Relaxed surfaces of Y3BiO6 (R-3)

Miller indices refer to the conventional cell with roughly a = 9.8 Å, c = 11.6 Å. A slab's termination, or an adsorbate's site, needn't be the most stable one. Unless it was free, the lattice is the bulk crystal's, which may come from another functional.

A (11-20) slab (20 Bi, 120 O and 60 Y atoms), relaxed in r2SCAN with the first 80 atoms held:
200
Lattice="9.4611 0 0 0.4081 13.5174 0 0 0 39.4575" pbc="T T F"
Y 1.96 5.078 14.941
Y 2.164 11.837 14.941
O 3.805 3.883 15.252
O 4.009 10.642 15.252
O 8.051 0.74 15.62
O 8.255 7.498 15.62
Y 8.631 2.949 15.848
Y 8.835 9.708 15.848
O 6.737 4.076 16.11
O 6.941 10.835 16.11
O 2.067 0.161 16.264
O 2.271 6.92 16.264
Y 6.413 6.391 16.406
Y 6.617 13.149 16.406
O 4.631 1.193 16.455
O 4.835 7.952 16.455
O 0.543 4.552 16.669
O 0.747 11.311 16.669
Bi 0 0 17.313
Bi 4.833 3.379 17.313
Bi 0.204 6.759 17.313
Bi 5.037 10.138 17.313
O 9.123 2.207 17.957
O 9.327 8.965 17.957
Y 3.252 0.368 18.22
O 5.034 5.566 18.171
Y 3.456 7.127 18.22
O 5.238 12.325 18.171
O 7.598 6.598 18.362
O 7.802 13.357 18.362
O 2.929 2.682 18.516
O 3.133 9.441 18.516
Y 1.034 3.809 18.778
Y 1.238 10.568 18.778
O 1.614 6.019 19.005
O 1.818 12.778 19.005
O 5.86 2.876 19.374
O 6.064 9.634 19.374
Y 7.705 1.681 19.685
Y 7.909 8.439 19.685
Y 6.691 5.078 19.773
Y 6.895 11.837 19.773
O 8.536 3.883 20.083
O 8.74 10.642 20.083
O 3.321 0.74 20.452
O 3.525 7.498 20.452
Y 3.901 2.949 20.68
Y 4.105 9.708 20.68
O 2.006 4.076 20.942
O 2.21 10.835 20.942
O 6.798 0.161 21.096
O 7.002 6.92 21.096
Y 1.683 6.391 21.238
Y 1.887 13.149 21.238
O 9.362 1.193 21.286
O 9.566 7.952 21.286
O 5.273 4.552 21.501
O 5.477 11.311 21.501
Bi 4.731 0 22.144
Bi 0.102 3.379 22.144
Bi 4.935 6.759 22.144
Bi 0.306 10.138 22.144
O 4.392 2.207 22.788
O 4.596 8.965 22.788
O 0.303 5.566 23.003
O 0.507 12.325 23.003
Y 7.982 0.368 23.051
Y 8.187 7.127 23.051
O 2.867 6.598 23.193
O 3.071 13.357 23.193
O 7.659 2.682 23.347
O 7.863 9.441 23.347
Y 5.764 3.809 23.609
Y 5.968 10.568 23.609
O 6.344 6.019 23.837
O 6.548 12.778 23.837
O 1.129 2.876 24.206
O 1.333 9.634 24.206
Y 2.975 1.681 24.516
Y 3.179 8.439 24.516
Bi 4.141 4.051 7.437
Bi 4.345 10.809 7.437
O 2.642 5.422 7.814
O 2.846 12.181 7.814
O 0.399 2.059 8.406
O 0.603 8.818 8.406
O 2.974 2.762 8.534
O 3.178 9.52 8.534
Y 2.051 0.716 8.626
Y 2.255 7.475 8.626
O 7.29 6.585 8.704
O 7.494 13.344 8.704
Y 1.003 4.086 9.075
Y 1.207 10.845 9.075
O 5.18 4.034 9.192
O 5.384 10.793 9.192
Y 8.351 1.161 9.734
O 0.7 6.285 9.706
Y 8.555 7.92 9.734
O 0.904 13.043 9.706
Y 6.892 5.083 10.075
Y 7.096 11.842 10.075
O 8.492 3.586 10.235
O 8.696 10.344 10.235
O 2.963 0.925 10.625
O 3.167 7.684 10.625
Y 3.884 3.033 10.859
Y 4.088 9.792 10.859
O 2.075 4.179 11.042
O 2.279 10.937 11.042
O 7.024 0.078 11.48
O 7.228 6.836 11.48
Y 1.687 6.397 11.724
Y 1.891 13.156 11.724
O 5.361 4.483 11.846
O 5.565 11.242 11.846
O 9.493 1.285 11.894
O 9.697 8.044 11.894
Bi 5.033 6.751 12.326
Bi 5.237 13.51 12.326
Bi 9.455 3.358 12.441
Bi 9.659 10.117 12.441
O 4.419 2.165 13.055
O 4.623 8.923 13.055
Y 8.019 0.403 13.412
Y 8.223 7.162 13.412
O 0.364 5.656 13.465
O 3.076 6.505 13.534
O 0.568 12.414 13.465
O 3.28 13.263 13.534
O 7.691 2.748 13.683
O 7.895 9.507 13.683
Y 5.717 3.815 13.917
Y 5.921 10.574 13.917
O 6.188 6.12 14.106
O 6.392 12.879 14.106
O 1.123 2.861 14.467
O 1.327 9.62 14.467
Y 3.012 1.655 14.805
Y 3.216 8.414 14.805
Y 1.893 5.103 24.655
Y 2.097 11.861 24.655
O 3.793 3.927 24.932
O 3.997 10.686 24.932
O 8.217 0.626 25.351
O 8.421 7.385 25.351
Y 8.675 2.919 25.548
Y 8.879 9.678 25.548
O 6.668 3.997 25.833
O 6.872 10.755 25.833
O 1.986 0.232 25.93
O 2.19 6.991 25.93
O 4.666 1.166 26.009
Y 6.47 6.393 26.048
O 4.871 7.925 26.009
Y 6.674 13.152 26.048
O 0.509 4.545 26.391
O 0.713 11.304 26.391
Bi 4.847 3.44 26.997
Bi 5.051 10.199 26.997
Bi 9.408 0.002 27.24
Bi 9.612 6.761 27.24
O 9.063 2.19 27.593
O 9.267 8.948 27.593
Y 3.308 0.334 27.657
O 5.087 5.546 27.717
Y 3.512 7.093 27.657
O 5.291 12.305 27.717
O 7.481 6.72 28.045
O 7.685 13.479 28.045
O 2.835 2.351 28.494
O 3.039 9.11 28.494
Y 0.957 3.688 28.625
O 2.053 5.801 28.61
Y 1.161 10.447 28.625
O 2.257 12.56 28.61
O 5.721 3.035 29.13
O 5.925 9.793 29.13
Y 7.686 1.784 29.466
Y 6.65 5.15 29.451
Y 7.89 8.543 29.466
Y 6.854 11.908 29.451
O 8.426 3.946 29.611
O 8.63 10.705 29.611
O 9.41 0.728 30.212
O 9.614 7.486 30.212
Y 3.774 2.969 30.394
Y 3.978 9.728 30.394
O 6.339 0.354 30.736
O 1.979 4.088 30.677
Y 1.768 6.284 30.662
O 6.543 7.112 30.736
O 2.183 10.846 30.677
Y 1.972 13.043 30.662
O 3.391 0.824 31.204
O 4.982 4.791 31.158
O 3.595 7.583 31.204
O 5.186 11.55 31.158
Bi 5.187 6.575 32.147
Bi 5.391 13.334 32.147

A (0001) slab (20 Bi, 120 O and 60 Y atoms), relaxed in r2SCAN with the first 78 atoms held:
200
Lattice="9.663 0 0 0 16.7368 0 0 0 34.403" pbc="T T F"
O 8.614 4.23 13.717
O 1.693 5.345 13.717
O 9.019 7.162 13.717
O 3.783 12.599 13.717
O 6.524 13.713 13.717
O 4.188 15.53 13.717
Y 3.367 0.897 13.88
Y 7.203 2.467 13.88
Y 3.925 5.004 13.88
Y 8.198 9.265 13.88
Y 2.372 10.836 13.88
Y 8.756 13.373 13.88
O 7.602 0.199 14.508
O 1.203 1.686 14.508
O 5.69 6.484 14.508
O 2.77 8.567 14.508
O 6.034 10.054 14.508
O 0.858 14.852 14.508
Bi 0 5.579 15.291
Bi 4.831 13.947 15.291
O 3.629 1.104 16.075
O 6.893 2.591 16.075
O 3.973 4.674 16.075
O 8.46 9.472 16.075
O 2.061 10.959 16.075
O 8.805 13.042 16.075
Y 7.291 0.322 16.703
Y 1.465 1.893 16.703
Y 5.738 6.154 16.703
Y 2.46 8.69 16.703
Y 6.296 10.261 16.703
Y 0.907 14.522 16.703
O 0.644 3.996 16.866
O 7.97 5.813 16.866
O 1.049 6.928 16.866
O 5.475 12.365 16.866
O 3.139 14.181 16.866
O 5.88 15.296 16.866
Bi 4.831 2.789 17.202
Bi 0 11.158 17.202
O 9.019 1.583 17.537
O 3.783 7.02 17.537
O 6.524 8.135 17.537
O 4.188 9.951 17.537
O 8.614 15.388 17.537
O 1.693 16.503 17.537
Y 8.198 3.686 17.701
Y 2.372 5.257 17.701
Y 8.756 7.794 17.701
Y 3.367 12.054 17.701
Y 7.203 13.625 17.701
Y 3.925 16.162 17.701
O 5.69 0.905 18.328
O 2.77 2.988 18.328
O 6.034 4.475 18.328
O 0.858 9.273 18.328
O 7.602 11.357 18.328
O 1.203 12.844 18.328
Bi 0 0 19.112
Bi 4.831 8.368 19.112
O 8.46 3.893 19.895
O 2.061 5.38 19.895
O 8.805 7.464 19.895
O 3.629 12.262 19.895
O 6.893 13.748 19.895
O 3.973 15.832 19.895
Y 5.738 0.575 20.523
Y 2.46 3.111 20.523
Y 6.296 4.682 20.523
Y 0.907 8.943 20.523
Y 7.291 11.48 20.523
Y 1.465 13.051 20.523
O 7.97 0.234 20.686
O 1.049 1.349 20.686
O 5.475 6.786 20.686
O 3.139 8.602 20.686
O 5.88 9.717 20.686
O 0.644 15.154 20.686
Bi 9.646 0.023 7.442
O 8.007 0.193 8.69
O 0.956 1.325 8.708
O 1.912 5.34 8.743
O 0.643 15.255 8.692
O 8.503 4.032 8.774
O 8.936 7.321 8.763
O 3.739 12.471 8.828
O 6.641 13.769 8.846
O 4.072 15.647 8.845
O 5.931 9.791 9.038
O 5.522 6.7 9.059
O 3.052 8.609 9.064
Y 5.653 0.443 9.157
Y 2.403 3.265 9.166
Y 6.394 4.749 9.244
Y 0.903 8.831 9.242
Y 7.185 11.521 9.204
Y 1.608 13.029 9.154
O 3.697 1.449 9.668
O 9.091 12.833 9.677
O 6.512 2.427 9.828
Bi 0.003 5.628 9.833
O 1.675 10.927 9.816
O 4.223 4.335 9.897
Y 3.468 6.6 9.873
Y 7.066 8.078 9.875
O 8.598 9.878 9.901
Y 3.98 10.416 9.882
Y 8.731 2.224 9.985
Bi 4.83 13.894 9.969
Y 8.215 14.834 9.983
Y 2.342 16.432 9.981
O 1.011 3.223 10.739
O 2.257 14.246 10.742
O 6.332 15.999 10.749
O 7.399 5.764 10.802
O 1.314 7.448 10.799
O 5.856 11.88 10.811
Bi 4.815 2.76 11.483
Bi 9.656 11.186 11.466
O 8.727 1.841 12.216
O 3.691 6.669 12.206
O 6.869 8.222 12.202
O 3.94 10.21 12.191
O 8.535 15.005 12.192
O 2.071 16.645 12.191
Y 0.912 3.323 12.914
Y 7.26 5.947 12.92
Y 1.514 7.487 12.919
Y 5.737 11.676 12.941
Y 2.408 14.272 12.927
Y 6.331 15.871 12.931
O 5.851 4.096 12.971
O 0.63 9.618 12.97
O 5.463 1.217 13.114
O 3.161 3.028 13.058
O 8.003 11.389 13.074
O 1.052 12.494 13.116
Bi 0.001 0.005 13.336
Bi 4.83 8.366 13.287
Bi -0.001 5.574 21.067
Bi 4.833 13.95 21.116
O 6.502 2.551 21.345
O 4.2 4.362 21.289
O 8.611 9.822 21.287
O 1.66 10.927 21.329
O 3.812 1.483 21.432
O 9.033 12.697 21.433
Y 8.751 2.256 21.489
Y 3.332 6.445 21.472
Y 7.255 8.043 21.476
Y 3.926 10.64 21.462
Y 8.149 14.829 21.484
Y 2.403 16.369 21.483
O 0.936 3.738 22.187
O 7.592 5.671 22.212
O 1.128 7.311 22.211
O 5.723 12.106 22.212
O 2.794 14.093 22.201
O 5.972 15.647 22.197
Bi 4.848 2.819 22.92
Bi 0.007 11.129 22.937
O 3.807 10.436 23.592
O 8.349 14.868 23.604
O 2.264 16.552 23.601
O 8.652 2.356 23.664
O 3.331 6.316 23.654
O 7.406 8.07 23.661
Y 0.932 3.355 24.418
Y 7.321 5.884 24.422
Y 1.448 7.482 24.42
Bi 4.833 8.422 24.434
O 5.44 1.244 24.507
Y 5.682 11.9 24.521
O 1.065 12.437 24.502
Y 2.597 14.238 24.528
Y 6.195 15.716 24.53
O 3.151 3.152 24.575
O 7.988 11.389 24.587
Bi 9.66 16.687 24.57
O 5.966 4.13 24.735
O 0.572 9.483 24.726
Y 3.269 0.829 25.159
Y 7.26 2.314 25.237
Y 4.01 5.136 25.246
Y 8.055 9.286 25.249
Y 2.478 10.795 25.199
Y 8.76 13.485 25.161
O 6.611 13.706 25.339
O 4.141 15.616 25.344
O 3.732 12.524 25.365
O 1.16 1.547 25.629
O 5.591 6.669 25.558
O 3.022 8.547 25.557
O 5.924 9.845 25.575
O 0.727 14.994 25.64
O 7.751 0.239 25.66
O 8.707 4.254 25.695
O 1.656 5.386 25.713
O 9.02 7.061 25.711
Bi 0.017 5.556 26.961

A (21-31) slab (12 Bi, 72 O and 36 Y atoms), relaxed in RPBE with the first 42 atoms held:
120
Lattice="13.7422 0 0 -0.4587 15.22 0 0 0 24.599" pbc="T T F"
Bi 6.565 9.09 10.75
Bi 13.436 9.09 10.75
O -0.077 6.758 11.083
O 6.794 6.758 11.083
O 4.329 8.486 11.236
O 11.2 8.486 11.236
O 5.211 13.792 11.426
O 12.082 13.792 11.426
O 3.767 4.873 11.531
O 10.638 4.873 11.531
O 6.01 2.135 11.747
O 12.881 2.135 11.747
O 2.666 0.627 11.761
O 9.537 0.627 11.761
Y 0.322 0.145 11.915
Y 7.193 0.145 11.915
Y 3.75 2.554 12.142
Y 10.621 2.554 12.142
Y 1.496 5.475 12.163
Y 8.367 5.475 12.163
Bi 2.977 13.635 12.299
Bi 9.848 13.635 12.299
Y 4.916 6.575 12.436
Y 11.788 6.575 12.436
Y 2.662 9.495 12.457
Y 9.533 9.495 12.457
Y 6.09 11.904 12.684
Y 12.961 11.904 12.684
O 3.747 11.422 12.838
O 10.618 11.422 12.838
O 0.403 9.914 12.852
O 7.274 9.914 12.852
O 2.645 7.176 13.068
O 9.517 7.176 13.068
O 0.743 13.477 13.172
O 7.614 13.477 13.172
O 2.083 3.563 13.363
O 8.954 3.563 13.363
O 6.49 5.291 13.516
O 13.361 5.291 13.516
Bi 6.718 2.959 13.849
Bi 13.589 2.959 13.849
Bi 13.088 14.963 7.381
O 6.847 12.46 7.96
O -0.194 13.02 8.032
O 11.229 14.78 8.283
O 4.032 14.59 8.392
O 12.479 4.66 8.649
O 10.449 10.936 8.587
O 3.49 11.061 8.567
O 5.616 4.648 8.659
O 5.747 8.096 8.69
O 12.644 8.103 8.687
O 9.273 6.787 8.802
O 2.363 6.909 8.802
O 0.709 0.992 8.943
Y 0.181 6.33 8.957
Y 7.009 6.32 8.958
Y 5.028 12.741 8.975
Y 10.496 8.707 9.099
Y 3.596 8.769 9.099
Bi 10.225 4.651 9.244
Y 8.311 11.66 9.168
Y 1.472 11.756 9.184
Bi 3.453 4.604 9.257
Y 11.634 12.629 9.323
Y 3.045 0.357 9.415
Y 9.8 0.437 9.492
O 7.719 0.982 9.63
Y 6.445 2.748 9.698
Y 13.259 2.874 9.674
O 4.024 2.441 9.778
O 10.897 2.384 9.781
O 9.427 13.402 9.977
O 1.136 4.311 10.194
O 8.035 4.329 10.178
O 1.982 13.506 10.184
O 8.77 9.601 10.334
O 1.893 9.75 10.345
O 13.165 11.387 10.442
O 6.431 11.435 10.575
O -0.018 0.614 14.024
O 6.989 0.662 14.157
O 4.519 2.299 14.254
O 11.385 2.448 14.265
O 5.276 7.738 14.405
O 12.12 7.72 14.421
O 3.971 13.764 14.415
O 10.269 13.867 14.622
O 2.389 9.608 14.821
O 9.257 9.665 14.818
Y 6.895 9.175 14.925
Y -0.032 9.301 14.901
O 12.436 11.067 14.969
Y 10.355 11.612 15.106
Y 3.368 11.692 15.184
Bi 2.959 7.445 15.342
Y 8.062 14.64 15.276
Y 4.94 0.293 15.415
Y 11.844 0.389 15.431
Bi 9.929 7.398 15.355
Y 2.816 3.28 15.5
Y 9.659 3.342 15.5
Y 6.232 5.719 15.642
Y 13.146 5.729 15.641
Y 0.926 14.528 15.624
O 5.704 11.057 15.656
O 4.049 5.14 15.797
O 10.881 5.262 15.797
O 7.511 3.946 15.912
O 0.666 3.953 15.909
O 0.796 7.401 15.939
O 7.676 7.389 15.95
O 2.922 0.988 16.032
O 9.706 1.113 16.012
O 1.922 12.679 16.207
O 8.466 12.489 16.316
O 6.148 14.249 16.567
O 12.849 14.809 16.639
Bi 6.608 12.306 17.218

A (21-31) slab with H added as an adsorbate (12 Bi, 1 H, 72 O and 36 Y atoms, net moment 1 μB), relaxed in RPBE with the first 79 atoms held:
121
Lattice="13.7422 0 0 -0.4587 15.22 0 0 0 24.599" pbc="T T F"
Bi 13.088 14.963 6.131
O 6.847 12.46 6.71
O -0.194 13.02 6.782
O 11.229 14.78 7.033
O 4.032 14.59 7.142
O 10.449 10.936 7.337
O 3.49 11.061 7.317
O 5.616 4.648 7.409
O 12.479 4.66 7.399
O 5.747 8.096 7.44
O 12.644 8.103 7.437
O 9.273 6.787 7.552
O 2.363 6.909 7.552
O 0.709 0.992 7.693
Y 0.181 6.33 7.707
Y 7.009 6.32 7.708
Y 5.028 12.741 7.725
Y 10.496 8.707 7.849
Y 3.596 8.769 7.849
Y 8.311 11.66 7.918
Y 1.472 11.756 7.934
Bi 3.453 4.604 8.007
Bi 10.225 4.651 7.994
Y 11.634 12.629 8.073
Y 3.045 0.357 8.165
Y 9.8 0.437 8.242
O 7.719 0.982 8.38
Y 6.445 2.748 8.448
Y 13.259 2.874 8.424
O 4.024 2.441 8.528
O 10.897 2.384 8.531
O 9.427 13.402 8.727
O 1.136 4.311 8.944
O 8.035 4.329 8.928
O 1.982 13.506 8.934
O 8.77 9.601 9.084
O 1.893 9.75 9.095
O 13.165 11.387 9.192
O 6.431 11.435 9.325
Bi 6.565 9.09 9.5
Bi 13.436 9.09 9.5
O -0.077 6.758 9.833
O 6.794 6.758 9.833
O 4.329 8.486 9.986
O 11.2 8.486 9.986
O 5.211 13.792 10.176
O 12.082 13.792 10.176
O 3.767 4.873 10.281
O 10.638 4.873 10.281
O 2.666 0.627 10.511
O 9.537 0.627 10.511
O 6.01 2.135 10.497
O 12.881 2.135 10.497
Y 0.322 0.145 10.665
Y 7.193 0.145 10.665
Y 3.75 2.554 10.892
Y 10.621 2.554 10.892
Y 1.496 5.475 10.913
Y 8.367 5.475 10.913
Bi 2.977 13.635 11.049
Bi 9.848 13.635 11.049
Y 4.916 6.575 11.186
Y 11.788 6.575 11.186
Y 2.662 9.495 11.207
Y 9.533 9.495 11.207
Y 6.09 11.904 11.434
Y 12.961 11.904 11.434
O 0.403 9.914 11.602
O 7.274 9.914 11.602
O 3.747 11.422 11.588
O 10.618 11.422 11.588
O 2.645 7.176 11.818
O 9.517 7.176 11.818
O 0.743 13.477 11.922
O 7.614 13.477 11.922
O 2.083 3.563 12.113
O 8.954 3.563 12.113
O 6.49 5.291 12.266
O 13.361 5.291 12.266
Bi 13.652 2.942 12.726
Bi 6.765 2.975 12.729
O -0.016 0.544 12.851
O 6.957 0.617 12.929
O 4.513 2.31 13.033
O 11.386 2.374 13.032
O 5.311 7.725 13.139
O 12.14 7.675 13.209
O 3.534 13.898 13.302
O 10.28 13.877 13.405
O 2.395 9.618 13.571
O 9.249 9.651 13.582
Y 6.91 9.172 13.705
Y -0.085 9.277 13.66
O 12.436 11.095 13.694
Y 10.341 11.55 13.856
Y 3.297 11.653 13.947
Y 8.04 14.611 14.025
Y 11.775 0.412 14.144
Bi 2.96 7.453 14.098
Y 4.926 0.341 14.179
Y 1.156 14.459 14.181
Y 2.866 3.327 14.269
Y 9.722 3.398 14.275
Y 6.26 5.81 14.405
Y 13.131 5.763 14.411
Bi 9.955 7.436 14.367
O 5.644 11.112 14.356
O 4.079 5.161 14.58
O 0.706 3.945 14.673
O 7.551 3.978 14.689
O 11.026 5.109 14.741
O 0.837 7.422 14.707
O 2.923 1.002 14.832
O 9.738 1.074 14.784
O 7.535 7.519 14.948
O 1.779 12.574 14.98
O 8.431 12.487 15.053
O 6.089 14.215 15.28
O 12.936 14.806 15.481
Bi 6.568 12.282 15.948
H 12.913 14.396 16.357

A (21-31) slab with H added as an adsorbate (12 Bi, 1 H, 72 O and 36 Y atoms, net moment 1 μB), relaxed in RPBE with the first 79 atoms held:
121
Lattice="13.7422 0 0 -0.4587 15.22 0 0 0 24.599" pbc="T T F"
Bi 13.088 14.963 6.131
O 6.847 12.46 6.71
O -0.194 13.02 6.782
O 11.229 14.78 7.033
O 4.032 14.59 7.142
O 10.449 10.936 7.337
O 3.49 11.061 7.317
O 5.616 4.648 7.409
O 12.479 4.66 7.399
O 5.747 8.096 7.44
O 12.644 8.103 7.437
O 9.273 6.787 7.552
O 2.363 6.909 7.552
O 0.709 0.992 7.693
Y 0.181 6.33 7.707
Y 7.009 6.32 7.708
Y 5.028 12.741 7.725
Y 10.496 8.707 7.849
Y 3.596 8.769 7.849
Y 8.311 11.66 7.918
Y 1.472 11.756 7.934
Bi 3.453 4.604 8.007
Bi 10.225 4.651 7.994
Y 11.634 12.629 8.073
Y 3.045 0.357 8.165
Y 9.8 0.437 8.242
O 7.719 0.982 8.38
Y 6.445 2.748 8.448
Y 13.259 2.874 8.424
O 4.024 2.441 8.528
O 10.897 2.384 8.531
O 9.427 13.402 8.727
O 1.136 4.311 8.944
O 8.035 4.329 8.928
O 1.982 13.506 8.934
O 8.77 9.601 9.084
O 1.893 9.75 9.095
O 13.165 11.387 9.192
O 6.431 11.435 9.325
Bi 6.565 9.09 9.5
Bi 13.436 9.09 9.5
O -0.077 6.758 9.833
O 6.794 6.758 9.833
O 4.329 8.486 9.986
O 11.2 8.486 9.986
O 5.211 13.792 10.176
O 12.082 13.792 10.176
O 3.767 4.873 10.281
O 10.638 4.873 10.281
O 2.666 0.627 10.511
O 9.537 0.627 10.511
O 6.01 2.135 10.497
O 12.881 2.135 10.497
Y 0.322 0.145 10.665
Y 7.193 0.145 10.665
Y 3.75 2.554 10.892
Y 10.621 2.554 10.892
Y 1.496 5.475 10.913
Y 8.367 5.475 10.913
Bi 2.977 13.635 11.049
Bi 9.848 13.635 11.049
Y 4.916 6.575 11.186
Y 11.788 6.575 11.186
Y 2.662 9.495 11.207
Y 9.533 9.495 11.207
Y 6.09 11.904 11.434
Y 12.961 11.904 11.434
O 0.403 9.914 11.602
O 7.274 9.914 11.602
O 3.747 11.422 11.588
O 10.618 11.422 11.588
O 2.645 7.176 11.818
O 9.517 7.176 11.818
O 0.743 13.477 11.922
O 7.614 13.477 11.922
O 2.083 3.563 12.113
O 8.954 3.563 12.113
O 6.49 5.291 12.266
O 13.361 5.291 12.266
Bi 13.613 2.945 12.71
Bi 6.762 2.963 12.732
O 0.009 0.593 12.793
O 6.916 0.601 12.927
O 4.512 2.317 13.041
O 11.39 2.4 13.036
O 5.312 7.735 13.134
O 12.126 7.663 13.204
O 3.553 13.8 13.359
O 10.252 13.852 13.399
Y -0.087 9.244 13.635
O 2.383 9.682 13.574
O 9.247 9.675 13.584
Y 6.944 9.171 13.707
O 12.467 11.08 13.721
Y 3.394 11.612 13.873
Y 10.357 11.563 13.867
Y 8.039 14.628 14.026
Bi 2.995 7.419 14.108
Y 4.885 0.321 14.17
Y 11.815 0.362 14.198
Y 2.835 3.339 14.25
Y 9.717 3.374 14.276
O 5.619 11.115 14.311
Y 0.93 14.637 14.251
Y 6.267 5.813 14.397
Y 13.142 5.751 14.416
Bi 9.984 7.389 14.359
O 4.026 5.238 14.538
O 0.701 3.953 14.68
O 7.53 3.972 14.689
O 11.008 5.138 14.731
O 0.848 7.409 14.69
O 2.876 1.043 14.806
O 9.694 1.093 14.774
O 7.529 7.504 14.947
O 8.4 12.49 15.057
O 1.808 12.567 15.155
O 6.063 14.232 15.295
O 12.906 14.774 15.344
H 1.136 12.136 15.705
Bi 6.544 12.3 15.941

A (21-31) slab (12 Bi, 72 O and 36 Y atoms), relaxed in RPBE with the first 79 atoms held:
120
Lattice="13.7422 0 0 -0.4587 15.22 0 0 0 24.599" pbc="T T F"
Bi 13.088 14.963 6.131
O 6.847 12.46 6.71
O -0.194 13.02 6.782
O 11.229 14.78 7.033
O 4.032 14.59 7.142
O 10.449 10.936 7.337
O 3.49 11.061 7.317
O 5.616 4.648 7.409
O 12.479 4.66 7.399
O 5.747 8.096 7.44
O 12.644 8.103 7.437
O 9.273 6.787 7.552
O 2.363 6.909 7.552
O 0.709 0.992 7.693
Y 0.181 6.33 7.707
Y 7.009 6.32 7.708
Y 5.028 12.741 7.725
Y 10.496 8.707 7.849
Y 3.596 8.769 7.849
Y 8.311 11.66 7.918
Y 1.472 11.756 7.934
Bi 3.453 4.604 8.007
Bi 10.225 4.651 7.994
Y 11.634 12.629 8.073
Y 3.045 0.357 8.165
Y 9.8 0.437 8.242
O 7.719 0.982 8.38
Y 6.445 2.748 8.448
Y 13.259 2.874 8.424
O 4.024 2.441 8.528
O 10.897 2.384 8.531
O 9.427 13.402 8.727
O 1.136 4.311 8.944
O 8.035 4.329 8.928
O 1.982 13.506 8.934
O 8.77 9.601 9.084
O 1.893 9.75 9.095
O 13.165 11.387 9.192
O 6.431 11.435 9.325
Bi 6.565 9.09 9.5
Bi 13.436 9.09 9.5
O -0.077 6.758 9.833
O 6.794 6.758 9.833
O 4.329 8.486 9.986
O 11.2 8.486 9.986
O 5.211 13.792 10.176
O 12.082 13.792 10.176
O 3.767 4.873 10.281
O 10.638 4.873 10.281
O 2.666 0.627 10.511
O 9.537 0.627 10.511
O 6.01 2.135 10.497
O 12.881 2.135 10.497
Y 0.322 0.145 10.665
Y 7.193 0.145 10.665
Y 3.75 2.554 10.892
Y 10.621 2.554 10.892
Y 1.496 5.475 10.913
Y 8.367 5.475 10.913
Bi 2.977 13.635 11.049
Bi 9.848 13.635 11.049
Y 4.916 6.575 11.186
Y 11.788 6.575 11.186
Y 2.662 9.495 11.207
Y 9.533 9.495 11.207
Y 6.09 11.904 11.434
Y 12.961 11.904 11.434
O 0.403 9.914 11.602
O 7.274 9.914 11.602
O 3.747 11.422 11.588
O 10.618 11.422 11.588
O 2.645 7.176 11.818
O 9.517 7.176 11.818
O 0.743 13.477 11.922
O 7.614 13.477 11.922
O 2.083 3.563 12.113
O 8.954 3.563 12.113
O 6.49 5.291 12.266
O 13.361 5.291 12.266
Bi 6.729 2.911 12.719
Bi 13.623 2.889 12.708
O 13.717 0.58 12.796
O 6.977 0.635 12.935
O 4.518 2.276 13.027
O 11.394 2.427 13.036
O 5.275 7.738 13.161
O 12.116 7.725 13.177
O 3.99 13.736 13.165
O 10.256 13.852 13.384
O 2.392 9.603 13.573
O 9.261 9.659 13.568
Y 6.895 9.176 13.676
Y -0.034 9.303 13.65
O 12.437 11.07 13.72
Y 10.355 11.604 13.859
Y 3.376 11.683 13.937
Y 8.053 14.615 14.039
Bi 9.929 7.402 14.101
Bi 2.954 7.45 14.088
Y 4.922 0.257 14.186
Y 11.82 0.363 14.202
Y 9.683 3.344 14.249
Y 2.841 3.282 14.256
Y 6.235 5.732 14.381
Y 13.147 5.732 14.376
O 5.701 11.045 14.421
Y 0.911 14.505 14.391
O 10.892 5.257 14.546
O 4.067 5.125 14.556
O 0.681 3.945 14.688
O 7.524 3.946 14.692
O 0.795 7.405 14.685
O 7.677 7.397 14.704
O 2.906 0.963 14.785
O 9.691 1.1 14.767
O 1.93 12.667 14.965
O 8.46 12.469 15.076
O 6.139 14.224 15.338
O 12.83 14.788 15.41
Bi 6.606 12.283 15.989
